Relaxed structures from a DFT study of these cases:
- a C dangling bond (backed by three Si) with added H near the interface of SiO2 on 4H-SiC(11-20)
- a C dangling bond (backed by three Si) near the interface of SiO2 on 4H-SiC(11-20)

They can include metastable forms and reference structures, such as a clean host or a free molecule. Learned potentials proposed many of the starting structures, and made any amorphous part.

A periodic cell (C80H4O57Si106, charge +2), relaxed in r2SCAN:
247
Lattice="10.6618 0 0 0 10.0772 0 0.455 0.5969 26.1351" pbc="T T T"
C 8.093 2.123 0.517
Si 2.8 0.174 0.608
C 2.815 2.091 0.579
C 6.407 9.528 0.601
Si 8.115 0.226 0.705
Si 4.559 5.199 0.704
C 4.54 7.088 0.655
C 10.039 7.229 0.739
Si 6.333 7.629 0.651
C 1.074 9.525 0.744
Si 1.01 2.643 0.753
Si 6.32 2.734 0.754
C 0.921 4.54 0.772
C 6.324 4.605 0.805
Si 9.908 5.359 0.772
Si 1.163 7.669 0.884
Si 9.01 2.736 2.125
Si 0.115 0.18 2.227
Si 5.442 0.162 2.153
Si 3.687 2.679 2.173
C 3.674 4.563 2.235
C 7.261 7.116 2.217
Si 3.714 7.722 2.241
Si 9.036 7.778 2.23
C 3.664 9.625 2.189
C 9.005 9.666 2.227
C 5.452 2.048 2.252
C 0.111 2.063 2.256
C 9.016 4.627 2.263
Si 1.899 5.171 2.276
Si 7.236 5.231 2.293
C 1.976 7.043 2.371
Si 2.799 0.177 3.745
C 2.788 2.067 3.738
C 8.126 2.095 3.718
C 6.349 9.623 3.719
Si 8.12 0.203 3.757
Si 1.006 2.688 3.786
Si 6.342 2.691 3.774
C 1.008 4.568 3.816
C 6.34 4.579 3.809
Si 4.567 5.208 3.772
Si 9.9 5.22 3.797
C 4.603 7.106 3.772
C 9.909 7.121 3.781
Si 1.03 7.726 3.823
Si 6.372 7.738 3.76
C 1.022 9.616 3.76
Si 0.129 0.176 5.309
Si 5.459 0.173 5.284
C 0.122 2.064 5.325
C 5.458 2.065 5.314
Si 3.679 2.691 5.286
Si 9.011 2.701 5.285
C 3.682 4.579 5.317
C 9.012 4.585 5.331
Si 1.908 5.21 5.332
Si 7.236 5.216 5.327
C 1.918 7.104 5.348
C 7.248 7.11 5.308
Si 3.696 7.73 5.307
Si 9.019 7.739 5.316
C 3.685 9.618 5.292
C 9.01 9.63 5.298
Si 2.797 0.172 6.837
Si 8.125 0.177 6.842
C 2.792 2.066 6.834
C 8.123 2.07 6.839
Si 6.347 2.693 6.848
Si 4.575 5.213 6.849
C 4.583 7.105 6.843
Si 6.357 7.732 6.843
C 6.351 9.62 6.832
Si 1.016 2.693 6.857
C 1.019 4.579 6.873
C 6.35 4.58 6.867
Si 9.908 5.217 6.856
C 9.912 7.111 6.854
Si 1.028 7.732 6.87
C 1.019 9.62 6.85
C 5.456 2.065 8.395
C 10.786 2.068 8.408
Si 3.679 2.692 8.37
Si 9.014 2.697 8.38
C 3.689 4.578 8.393
C 9.02 4.582 8.396
Si 1.915 5.214 8.402
Si 7.246 5.216 8.391
C 1.919 7.108 8.403
C 7.25 7.107 8.383
Si 3.695 7.728 8.379
Si 9.025 7.733 8.39
C 3.686 9.616 8.38
C 9.015 9.622 8.383
Si 5.46 10.248 8.379
Si 10.79 10.253 8.393
C 2.786 2.061 9.906
C 8.12 2.067 9.929
Si 1.012 2.698 9.945
Si 6.348 2.695 9.928
C 1.03 4.581 9.948
C 6.36 4.578 9.939
Si 4.585 5.211 9.924
Si 9.918 5.216 9.923
C 4.593 7.101 9.907
C 9.924 7.108 9.925
Si 1.034 7.733 9.936
Si 6.368 7.729 9.918
C 1.016 9.625 9.936
C 6.35 9.619 9.923
Si 2.792 10.245 9.921
Si 8.125 10.249 9.923
Si 3.666 2.688 11.427
C 7.284 7.105 11.45
Si 3.707 7.715 11.437
C 5.442 2.064 11.485
C 10.774 2.083 11.521
Si 9.003 2.7 11.461
C 3.699 4.567 11.468
C 9.037 4.582 11.464
Si 1.931 5.217 11.481
Si 7.263 5.212 11.463
C 1.933 7.109 11.468
Si 9.056 7.737 11.467
C 3.682 9.606 11.464
C 9.011 9.625 11.461
Si 5.447 10.247 11.461
Si 10.786 10.261 11.482
C 2.742 2.038 12.922
C 4.654 7.043 12.914
C 8.08 2.043 13.013
Si 6.334 2.696 13.009
C 6.379 4.566 13.029
Si 4.603 5.165 13.009
Si 9.955 5.238 12.982
C 9.959 7.12 13.014
Si 1.08 7.749 13.021
Si 6.396 7.732 12.966
C 1.005 9.626 13.019
C 6.314 9.626 12.997
Si 2.771 10.236 12.996
Si 8.096 10.225 13
Si 1.014 2.737 13.066
C 1.088 4.628 13.059
Si 3.546 2.617 14.443
Si 3.877 7.671 14.425
Si 8.976 2.74 14.46
C 9.047 4.615 14.49
Si 7.301 5.296 14.509
C 2.088 7.224 14.545
C 7.268 7.155 14.518
Si 9.031 7.702 14.547
C 3.72 9.54 14.51
C 8.993 9.561 14.483
Si 10.708 10.22 14.527
C 5.357 2.023 14.622
C 10.726 2.04 14.6
C 3.733 4.502 14.601
Si 1.995 5.336 14.612
Si 5.493 10.196 14.601
H 8.51 9.943 15.391
H 2.879 2.086 15.649
O 0.971 5.063 15.839
O 4.769 7.254 15.757
O 3.073 9.496 15.81
O 5.512 2.685 15.859
O 6.446 4.979 15.868
Si 10.023 5.316 15.94
O 9.715 6.927 15.866
O 6.218 9.447 15.859
O 0.575 9.481 15.88
O 8.454 2.34 15.974
O 0.337 2.436 15.994
Si 4.983 4.303 16.011
Si 6.314 7.798 16.009
Si 1.788 8.416 15.992
Si 9.683 2.801 16.969
O 9.606 4.422 17.233
O 4.347 4.588 17.439
O 6.957 7.449 17.449
O 1.67 7.603 17.36
O 9.682 2.045 18.352
Si 7.173 8.102 18.943
Si 4.549 4.261 19.014
Si 1.735 7.782 18.972
O 8.616 8.851 18.975
O 5.861 9.035 19.134
O 3.315 8.02 19.221
O 3.988 2.795 19.287
O 6.12 4.306 19.355
O 0.635 8.909 19.358
O 3.72 10.416 19.623
O 1.397 6.457 19.844
Si 9.311 2.093 19.929
O 3.747 5.313 19.906
Si 4.417 9.007 19.861
Si 9.838 9.191 20.011
Si 3.291 1.724 20.249
O 1.7 1.971 20.245
O 7.758 2.432 20.151
O 7.196 7.069 20.174
O 9.683 0.642 20.479
O 10.163 3.194 20.739
Si 6.874 3.679 20.65
Si 2.462 5.689 20.81
Si 0.988 2.961 21.308
O 7.741 4.842 21.34
O 1.75 4.38 21.409
O 9.723 8.374 21.391
O 4.617 8.626 21.416
Si 7.177 6.324 21.612
O 5.794 3.231 21.743
O 3.7 1.773 21.809
O 3.017 6.602 22.032
O 5.658 6.33 22.187
Si 4.415 7.349 22.388
Si 4.988 2.198 22.663
O 1.003 2.283 22.791
O 8.113 6.977 22.761
Si 8.986 8.333 22.819
O 5.889 0.911 22.982
O 7.991 9.562 23.137
Si 7.185 0.653 23.905
O 8.07 2.017 23.926
O 4.412 7.888 23.911
O 4.534 2.896 24.039
O 10.034 3.777 24.045
O 10.136 8.272 23.969
Si 0.849 3.128 24.154
O 2.212 4.021 24.34
O 7.577 4.558 24.43
Si 8.634 3.303 24.726
Si 3.631 3.673 25.106
Si 3.954 8.357 25.369
Si 10.292 8.974 25.401
O 6.473 10.473 25.378
O 4.305 5.102 25.525
Si 7.757 5.8 25.485
O 7.441 7.426 25.461
O 0.962 9.964 25.54
O 3.862 9.997 25.476
O 9.154 10.121 25.529
O 0.748 2.452 25.633
H 6.004 2.878 25.732
O 9.365 5.659 25.674
O 2.463 7.753 25.703
H 1.9 5.532 26.034
